Relaxed structures from a DFT study of gaseous Mo(CO)6; name: hexacarbonylmolybdenum

They can include metastable forms and fragments. An ion may have rearranged or come apart. Learned potentials proposed many of the starting structures.

The neutral form of Mo(CO)6 (6 C, 1 Mo and 6 O atoms, singlet), relaxed in ωB97X-D3(BJ):
13
pbc="F F F"
Mo 0 0 0
C 0.137 1.256 -1.627
O 0.212 1.95 -2.529
C -1.617 -0.941 -0.863
O -2.512 -1.461 -1.341
C -1.27 1.335 0.922
O -1.971 2.074 1.432
C 1.269 -1.335 -0.923
O 1.972 -2.074 -1.432
C 1.617 0.941 0.863
O 2.512 1.461 1.341
C -0.137 -1.255 1.628
O -0.212 -1.95 2.528

The cation of Mo(CO)6 (6 C, 1 Mo and 6 O atoms, charge +1, doublet), relaxed in ωB97X-D3(BJ):
13
pbc="F F F"
Mo 0 0 0
C 0.25 1.272 -1.674
O 0.4 1.947 -2.564
C -1.619 -1.063 -0.856
O -2.472 -1.645 -1.308
C -1.24 1.359 1.047
O -1.89 2.079 1.622
C 1.24 -1.359 -1.048
O 1.891 -2.079 -1.621
C 1.619 1.063 0.855
O 2.473 1.644 1.307
C -0.25 -1.272 1.673
O -0.402 -1.945 2.565

The anion of Mo(CO)6 (6 C, 1 Mo and 6 O atoms, charge -1, doublet), relaxed in ωB97X-D3(BJ):
13
pbc="F F F"
Mo 0.053 0.003 -0.139
C 0.116 1.283 -1.633
O 0.133 2.068 -2.489
C -1.524 -0.995 -0.952
O -2.406 -1.563 -1.433
C -1.218 1.137 0.976
O -1.933 1.724 1.663
C 1.319 -1.294 -1.073
O 2.038 -2.007 -1.629
C 1.649 0.866 0.784
O 2.559 1.351 1.304
C -0.151 -1.338 1.777
O -0.634 -1.236 2.843
